Relaxed structures from a DFT study of randomly placed C atoms on Si sites in WSi2 (I4/mmm); 12.2 per 100 lattice sites, or 18% of the Si sites

They can include metastable forms, forms that only their symmetry keeps from distorting, and reference structures, such as a clean host or a free molecule. Many lattices were held, and may come from another functional. Learned potentials proposed many of the starting structures, and made any amorphous part.

A periodic cell (23 C, 103 Si and 63 W atoms), relaxed in PBEsol with the lattice free:
189
Lattice="-10.8797 4.6839 3.9969 6.2404 9.3595 8.0678 1.5217 7.7747 -12.0414" pbc="T T T"
Si -0.087 8.956 -10.521
C -1.572 7.802 -8.578
C 1.484 7.816 -8.616
C -4.661 10.895 -8.514
C -1.587 10.894 -8.113
W -0.055 6.303 -8.002
W -3.067 9.331 -8.021
W -0.049 9.325 -7.985
W 3.049 9.288 -7.969
W -9.353 12.448 -8.035
W -3.163 12.386 -7.99
W -6.236 12.428 -7.943
W -0.053 12.449 -7.882
W 3.16 12.424 -7.907
Si -7.976 10.85 -6.6
Si 1.517 10.898 -6.623
Si -7.84 13.978 -6.564
Si -1.555 14.038 -6.631
Si 1.53 14.026 -6.591
Si 4.675 14.051 -6.613
Si -1.596 7.774 -6.529
Si 1.497 7.794 -6.532
Si -4.709 10.925 -6.503
Si -2.826 9.663 -5.557
Si 3.105 12.464 -5.409
Si -3.174 6.159 -5.316
Si -0.059 6.193 -5.295
Si -6.273 9.338 -5.31
Si 3.079 9.321 -5.313
Si -0.094 9.448 -5.327
Si -6.281 12.443 -5.305
Si -3.042 12.436 -5.337
Si -0.119 12.369 -5.32
Si 6.197 15.584 -5.271
C -6.249 15.597 -4.718
C -0.02 3.078 -3.988
W -1.597 4.645 -3.959
W 1.457 4.575 -3.98
W -4.721 7.775 -3.973
W -1.653 7.811 -3.951
W 1.504 7.772 -3.984
W -7.923 10.89 -3.984
W 1.61 10.961 -3.973
W 1.722 14.027 -3.983
W 4.686 13.973 -3.957
W -4.73 14.051 -4.012
W -1.552 14.063 -4.004
W 4.591 17.06 -3.977
W -4.667 10.852 -3.935
W -1.58 10.908 -3.861
W -1.539 17.172 -3.932
W 1.595 17.138 -3.804
C -3.175 9.299 -3.624
C 3.184 15.533 -3.494
C 3.152 12.452 -3.282
Si -0.003 9.375 -2.655
Si -3.099 15.595 -2.673
Si -3.141 6.193 -2.629
Si -0.067 6.243 -2.616
Si -6.253 9.317 -2.616
Si 3.16 9.395 -2.628
Si -6.222 12.427 -2.624
Si -3.112 12.474 -2.632
Si 0.089 12.555 -2.622
Si -6.218 15.538 -2.62
Si 0.105 15.512 -2.583
Si -3.1 18.715 -2.611
Si -9.488 9.211 -2.526
Si 6.281 15.557 -2.546
Si 0.079 18.738 -2.546
Si 3.164 18.753 -2.538
Si 4.594 11.883 -1.835
Si 1.106 4.316 -1.563
C -2.096 4.642 -1.634
Si 1.545 7.774 -1.401
Si 1.593 10.971 -1.367
Si -1.549 14.045 -1.364
Si -4.658 17.126 -1.411
Si -4.739 4.673 -1.332
Si -7.814 7.746 -1.313
Si -4.576 7.833 -1.317
Si -1.651 7.871 -1.344
Si -4.566 10.801 -1.309
Si -7.813 10.862 -1.301
Si -1.634 10.854 -1.313
Si -4.643 13.986 -1.319
Si 4.574 14.232 -1.336
Si -1.509 17.136 -1.278
Si 1.634 17.086 -1.261
Si -1.556 20.234 -1.244
C -1.419 4.691 -0.409
C 1.587 14.045 -0.4
W -3.083 3.16 -0.11
W 0.041 9.329 -0.06
W 3.073 9.347 -0.092
C 4.633 10.941 -0.074
W 0.024 12.553 -0.071
W -6.205 15.619 -0.061
W -6.258 6.207 0.046
W -3.045 6.153 -0.036
W 0.087 6.253 0.013
W -6.226 12.443 -0.006
W -3.121 15.606 0.042
W -3.189 18.643 -0.015
W 3.066 6.283 0.106
W -6.25 9.327 0.053
W -3.046 12.543 0.068
W -0.019 15.539 0.108
W 0.069 18.75 0.077
W -0.012 3.132 0.235
W -3.088 9.343 0.162
W 3.07 12.488 0.155
W 3.077 15.52 0.188
C 1.562 4.736 0.348
C 1.642 7.897 0.749
C -4.727 17.113 0.806
C -1.611 14.073 0.868
Si -4.626 4.552 1.436
Si -7.781 7.786 1.416
Si -4.652 7.76 1.397
Si -1.518 7.751 1.384
Si -7.822 10.861 1.366
Si -4.646 10.927 1.368
Si -1.404 10.959 1.406
Si 1.44 11.017 1.417
Si -4.724 14.08 1.363
Si -1.631 17.217 1.427
Si 4.744 13.918 1.482
Si 1.567 17.163 1.457
Si -7.571 4.499 1.611
Si 1.364 13.86 1.605
Si 5.391 11.052 1.737
Si -2.073 3.498 2.083
Si 0.588 8.819 2.244
Si -3.094 15.581 2.624
Si 0.209 3.268 2.708
Si 0.085 6.047 2.653
Si -6.194 6.234 2.741
Si -3.004 6.167 2.679
Si -9.39 6.305 2.74
Si 3.034 6.274 2.683
Si -6.215 9.378 2.724
Si -3.045 9.382 2.712
Si 3.175 12.371 2.694
Si -6.225 12.493 2.671
Si -3.061 12.504 2.651
Si -0.078 15.595 2.699
C 3.144 9.38 3.543
C -3.152 18.78 3.459
C 0.036 12.421 3.74
W -4.721 14.101 3.927
W -4.622 17.257 3.941
W -7.855 7.889 4.003
W -1.45 7.86 4.046
W 4.672 7.902 4.044
W 1.588 10.821 4.023
W -1.545 14.026 3.954
W -4.634 7.789 4.059
C 0.015 9.397 4.134
W 4.739 10.939 4.135
W -4.65 10.955 4.055
W -1.464 10.957 4.06
W 1.501 13.933 4.116
W -1.629 17.206 4.065
W 1.64 7.831 4.178
Si -6.307 6.339 5.428
Si -6.277 9.358 5.412
Si -3.063 9.398 5.394
Si 3.112 12.455 5.432
Si -6.219 12.606 5.432
Si -3.162 12.653 5.437
Si -0.08 15.568 5.435
Si -3.037 15.449 5.451
Si 3.16 9.418 5.571
Si -0.369 12.763 5.656
Si 1.303 8.062 6.564
Si -4.634 7.832 6.714
Si -1.454 7.895 6.728
Si -1.445 10.815 6.722
Si 1.476 10.909 6.712
Si -4.65 10.963 6.709
Si 4.809 11.05 6.766
C -4.626 14.043 7.63
C -1.569 14.055 7.73
W -6.225 9.374 8.025
W -0.029 12.514 8.047
W -3.116 12.534 8.076
W -3.092 15.546 8.106
Si -4.616 14.065 9.604

A periodic cell (23 C, 103 Si and 63 W atoms), relaxed in PBEsol with the lattice free:
189
Lattice="-10.9099 4.6655 4.0238 6.2443 9.361 8.0387 -1.5475 7.782 -12.0458" pbc="T T T"
Si -3.092 9.284 -10.736
Si -1.317 7.65 -9.55
W -3.178 9.26 -8.183
W 0.006 9.348 -8.196
W -6.251 9.341 -8.097
W 0.108 12.367 -8.073
W -3.084 12.426 -7.991
Si -1.508 7.882 -6.72
Si -1.535 10.811 -6.722
Si -4.717 10.92 -6.746
Si -7.686 11.023 -6.712
Si 1.265 10.606 -6.444
Si -7.092 14.018 -6.341
Si -9.45 9.654 -5.626
Si -9.342 12.468 -5.485
Si -3.104 12.459 -5.463
Si 0.102 6.172 -5.391
Si -3.165 6.367 -5.416
Si -6.117 9.302 -5.449
Si -3.213 9.272 -5.448
Si -0.023 12.515 -5.423
C 0 9.372 -4.568
C -6.221 12.468 -4.494
C -3.1 15.586 -4.519
C -9.303 15.57 -4.341
C -0.023 15.62 -4.276
W -4.743 14.007 -4.167
W -1.628 14.128 -4.173
W -1.551 4.704 -4.092
W -1.486 7.836 -4.059
W -7.869 7.918 -4.08
W -1.51 10.909 -4.058
W -4.649 10.978 -4.091
W 1.525 14.082 -4.128
W -4.666 7.83 -3.967
W 1.555 10.932 -3.994
W -7.687 11.035 -4.019
W -7.85 14.038 -3.984
W -4.637 16.949 -4.033
W 1.558 17.11 -4.017
W -10.818 10.867 -3.945
W -7.736 17.071 -3.931
C -9.354 9.344 -3.68
C -6.25 15.483 -3.625
Si -0.026 3.095 -2.734
Si -3.218 6.137 -2.703
Si -6.179 6.166 -2.72
Si 0.022 6.215 -2.708
Si -6.214 9.398 -2.711
Si -3.079 9.384 -2.734
Si -9.379 12.518 -2.651
Si -0.015 12.541 -2.68
Si -3.114 12.668 -2.687
Si 3.083 15.554 -2.681
Si 0.031 9.345 -2.576
Si 3.032 12.619 -2.647
Si -6.099 18.635 -2.606
Si -3.21 18.567 -2.648
Si -6.109 12.649 -2.517
Si -3.201 15.395 -2.477
Si -0.043 15.026 -2.375
C -6.169 16.183 -2.403
C 2.156 17.084 -1.66
Si -7.968 7.98 -1.583
Si -1.575 4.646 -1.506
Si -4.618 10.953 -1.51
Si 1.604 7.725 -1.367
Si -10.884 7.828 -1.392
Si -4.658 7.789 -1.42
Si -1.576 7.759 -1.387
Si -7.846 10.894 -1.397
Si -1.552 10.971 -1.382
Si -7.746 17.115 -1.362
Si -1.524 17.105 -1.398
Si 1.566 10.956 -1.349
Si -7.742 14.059 -1.34
C -4.62 14.06 -0.613
C -1.547 14.054 -0.499
C 1.554 14.088 -0.534
C 1.448 17.135 -0.44
C -4.618 17.161 -0.408
C -4.664 20.157 -0.413
C -4.616 4.587 -0.287
W -6.334 6.368 -0.168
W 3.147 9.332 -0.159
W -6.162 9.429 -0.155
W -3.09 3.1 -0.057
W -0.07 3.128 -0.054
W -3.147 6.128 -0.07
W -9.338 6.218 -0.063
W -3.135 9.422 -0.054
W 3.07 12.584 -0.056
W -6.123 15.599 -0.08
W 3.045 15.639 -0.08
W -3.105 18.654 -0.054
W -0.016 6.148 -0.048
W -0.007 9.363 -0.049
W -9.328 12.491 -0.01
W -6.132 12.466 0.014
W -3.115 12.536 -0.046
W -0.002 12.53 -0.013
W -6.181 18.62 -0.03
W -9.253 9.28 0.092
W -0.054 15.537 0.052
W -3.116 15.593 0.051
C -7.745 7.775 0.393
C -4.693 10.88 0.535
C -1.564 4.623 0.554
Si 1.661 4.521 1.322
Si -7.763 4.729 1.311
Si -4.761 7.802 1.273
Si -1.579 7.777 1.26
Si 1.641 7.813 1.279
Si 1.706 10.786 1.339
Si -7.713 10.855 1.344
Si -1.546 10.905 1.326
Si -7.743 14.031 1.326
Si 4.683 14.077 1.333
Si -1.523 17.216 1.369
Si -5.108 5.089 1.543
Si -4.676 14.026 1.451
Si -1.546 14.023 1.502
Si 1.577 14.079 1.462
Si -4.653 17.231 1.537
Si -3.057 6.132 2.541
Si -9.276 6.371 2.546
Si -6.232 3.078 2.589
Si -0.083 3.129 2.58
Si -3.092 3.177 2.552
Si -0.047 6.101 2.559
Si 3.144 6.188 2.613
Si -9.244 9.205 2.618
Si 0.008 9.315 2.611
Si -3.202 9.414 2.578
Si 3.14 12.449 2.649
Si 0.095 15.725 2.647
Si -6.187 18.86 2.626
Si -6.129 12.338 2.652
Si -3.215 12.323 2.686
Si 0.025 12.407 2.669
Si -6.241 15.626 2.662
Si -3.104 15.601 2.707
C -6.223 9.298 3.543
W -7.842 4.648 3.829
C -6.233 6.22 3.77
W 1.55 7.713 3.819
W -4.771 7.811 3.804
W -1.625 7.766 3.802
C 3.167 9.351 3.767
W -4.707 4.714 3.893
W -7.664 7.704 3.939
W 1.565 14.013 3.908
W -7.701 10.762 3.952
W 1.637 10.793 3.969
W -1.537 10.882 4.007
W 4.687 10.923 3.96
W -4.661 14.008 4.02
W -1.564 14.025 4.01
W -4.684 17.163 4.046
W -4.726 10.792 4.158
Si 3.076 6.232 5.331
Si -9.253 6.311 5.301
Si -3.085 6.3 5.318
Si -0.018 6.363 5.292
Si -0.073 9.154 5.34
Si 0.094 12.508 5.34
Si 3.031 12.507 5.332
Si -3.119 15.584 5.331
Si -3.094 9.143 5.382
Si -3.11 12.423 5.357
Si -6.314 12.509 5.366
Si -6.303 15.504 5.361
Si 2.667 8.902 5.636
Si -6.22 9.07 5.59
Si 4.717 7.774 6.633
Si 4.638 10.834 6.608
Si 1.55 10.884 6.638
Si -1.537 14.019 6.641
Si -4.671 10.825 6.705
Si -1.552 10.864 6.656
Si -4.678 14.018 6.662
W -0.036 9.302 7.989
W -6.268 12.508 8.017
W -3.091 12.457 8.039
W 0.082 12.517 7.982
Si -4.642 14.027 9.34
Si 1.567 10.898 9.367
C -3.084 13.089 10.407
W -4.612 13.95 11.96

A periodic cell (23 C, 103 Si and 63 W atoms), relaxed in PBEsol with the lattice free:
189
Lattice="-4.6702 -4.6783 12.0074 -9.3687 9.3681 -0.0074 -6.2451 -9.3618 -8.0152" pbc="T T T"
Si -7.744 -7.734 -6.711
Si -10.921 -4.708 -6.684
Si -14.065 -1.51 -6.712
Si -9.444 -6.333 -5.419
Si -12.486 -3.094 -5.371
Si -9.362 -3.133 -5.411
Si -15.612 0.04 -5.419
Si -12.468 0.13 -5.42
C -6.229 -6.234 -4.659
W -7.76 -7.757 -4.097
W -10.943 -4.666 -4.07
W -7.765 -4.736 -4.096
W -4.679 -4.652 -4.062
W -14.032 -1.517 -4.052
W -7.83 -1.499 -4.114
W -10.867 -1.444 -4.074
W -14.076 1.634 -4.075
W -10.87 1.676 -4.048
C -12.543 3.153 -3.676
C -9.38 0.056 -3.382
Si -9.373 -3.124 -2.771
Si -9.462 -9.291 -2.679
Si -12.446 -6.357 -2.663
Si -9.477 -6.332 -2.733
Si -15.66 -3.125 -2.718
Si -12.483 -3.094 -2.737
Si -6.259 -3.12 -2.735
Si -15.605 0.033 -2.748
Si -12.419 0.121 -2.706
Si -6.333 0.111 -2.722
Si -6.23 -6.232 -2.625
Si -3.077 -3.159 -2.56
C -11.737 3.107 -2.509
Si -8.729 3.168 -2.341
Si -7.978 -1.353 -1.618
Si -10.881 -1.47 -1.47
Si -4.709 -1.525 -1.476
Si -4.726 1.584 -1.471
Si -10.865 4.554 -1.45
Si -7.814 -7.796 -1.418
Si -14.073 -4.724 -1.366
Si -10.951 -4.665 -1.425
Si -7.824 -4.667 -1.447
Si -4.636 -4.716 -1.403
Si -1.478 -1.584 -1.368
Si -17.218 -1.543 -1.395
Si -14.035 -1.53 -1.403
Si -14.012 1.601 -1.439
C -10.942 -7.787 -0.557
C -10.863 1.58 -0.452
C -7.827 4.659 -0.527
C -7.825 1.575 -0.419
W -9.403 -6.242 -0.189
W -9.308 -3.041 -0.19
W -6.246 -2.992 -0.158
W -9.407 -9.319 -0.071
W -6.25 -6.195 -0.072
W -15.657 -3.13 -0.092
W -12.462 -3.1 -0.086
W -15.61 0.034 -0.117
W -6.231 0 -0.091
W -12.392 0.06 -0.066
W -9.328 0.112 -0.097
W -12.368 3.076 -0.133
W -12.444 -9.306 -0.001
W -12.464 -6.27 -0.043
W -3.152 -3.056 -0.009
W -3.23 -0.003 -0.011
W -6.301 3.015 0.019
W -3.221 3.062 -0.025
W -9.33 6.183 0.021
W -9.347 3.121 0.066
W -6.328 6.132 0.07
C -7.706 -1.558 0.375
C -4.713 1.526 0.624
C -4.682 -1.539 0.675
Si -14.057 -1.554 1.24
Si -14.067 1.59 1.228
Si -10.916 -10.836 1.33
Si -14.079 -7.78 1.333
Si -7.881 -7.679 1.264
Si -17.192 -4.732 1.282
Si -14.051 -4.686 1.285
Si -10.765 -4.654 1.293
Si -7.892 -4.616 1.312
Si -4.827 -4.542 1.284
Si -17.207 -1.558 1.259
Si -10.969 -1.559 1.274
Si -1.579 -1.514 1.324
Si -10.964 4.737 1.324
Si -10.75 -7.59 1.451
Si -10.772 1.401 1.536
Si -7.823 4.633 1.498
Si -7.907 1.352 1.569
Si -8.765 -1.573 1.914
Si -12.489 3.139 2.398
Si -6.3 -6.177 2.537
Si -15.623 0.046 2.535
Si -12.477 -9.302 2.642
Si -9.341 -9.317 2.607
Si -15.737 -6.359 2.61
Si -12.476 -6.189 2.623
Si -18.73 -3.123 2.619
Si -15.625 -3.119 2.599
Si -12.45 -3.115 2.589
Si -3.23 -3.027 2.6
Si -6.203 -0.078 2.601
Si -12.493 0.002 2.604
Si -3.269 -0.019 2.586
Si -6.227 3.01 2.641
Si -9.399 3.091 2.727
Si -9.391 6.27 2.674
C -9.293 -3.072 3.419
C -9.349 -6.159 3.578
C -6.313 -3.091 3.637
W -7.805 -7.715 3.816
W -4.721 -4.702 3.831
W -17.152 -1.486 3.842
W -14.047 -1.522 3.795
W -14.027 1.663 3.807
W -10.927 -10.882 3.856
W -14.036 -4.661 3.905
W -10.821 -4.608 3.926
W -4.725 1.509 3.933
W -14.03 -7.805 3.987
W -10.853 -7.702 3.985
W -17.179 -4.653 3.955
W -7.802 -4.614 3.995
W -10.83 -1.493 3.962
W -1.625 -1.543 3.986
W -7.826 4.646 4.028
W -11.05 4.651 3.954
W -7.759 -1.582 4.103
W -4.803 -1.647 4.078
C -9.401 0.022 4.149
W -7.928 1.459 4.071
W -11.047 1.589 4.077
C -12.582 3.154 4.383
Si -12.412 -9.454 5.307
Si -15.613 -6.198 5.267
Si -12.463 -6.2 5.264
Si -18.686 -2.887 5.341
Si -12.573 -2.944 5.294
Si -15.625 0.029 5.339
Si -12.693 0.012 5.323
Si -9.258 -9.458 5.356
Si -6.192 -6.329 5.364
Si -3.204 -3.195 5.355
Si -15.615 -2.816 5.364
Si -6.187 0.073 5.407
Si -9.431 3.094 5.376
Si -9.068 -6.5 5.521
Si -9.326 -3.082 5.453
Si -5.937 -3.453 5.586
C -11.496 1.685 6.303
Si -14.06 -4.621 6.474
Si -10.924 -7.815 6.582
Si -10.897 -4.664 6.586
Si -10.876 -1.441 6.565
Si -11.04 4.602 6.605
Si -7.745 -4.682 6.673
Si -4.71 -1.568 6.664
Si -7.931 -1.341 6.683
Si -7.902 1.488 6.658
C -7.795 -7.873 7.422
C -14.071 1.541 7.424
C -10.846 1.527 7.522
C -14.048 -1.522 7.711
W -12.589 0.019 7.806
W -12.558 -3.112 7.856
W -12.536 2.983 7.895
W -6.201 -6.403 7.995
W -9.289 -6.278 7.97
W -3.196 -3.207 8.047
W -9.343 -3.111 7.985
W -15.634 0.023 8
W -9.398 3.104 7.986
W -6.168 -3.207 8.106
W -9.46 0.041 8.122
C -4.662 -4.844 8.377
Si -7.772 -4.7 9.345
Si -7.779 -1.552 9.346
Si -11.007 -1.539 9.341
Si -13.891 1.399 9.488
C -4.656 -4.136 9.591
Si -9.466 0.046 10.64
Si -12.34 3.007 10.578
Si -6.218 -3.117 10.662
W -4.684 -4.677 11.951
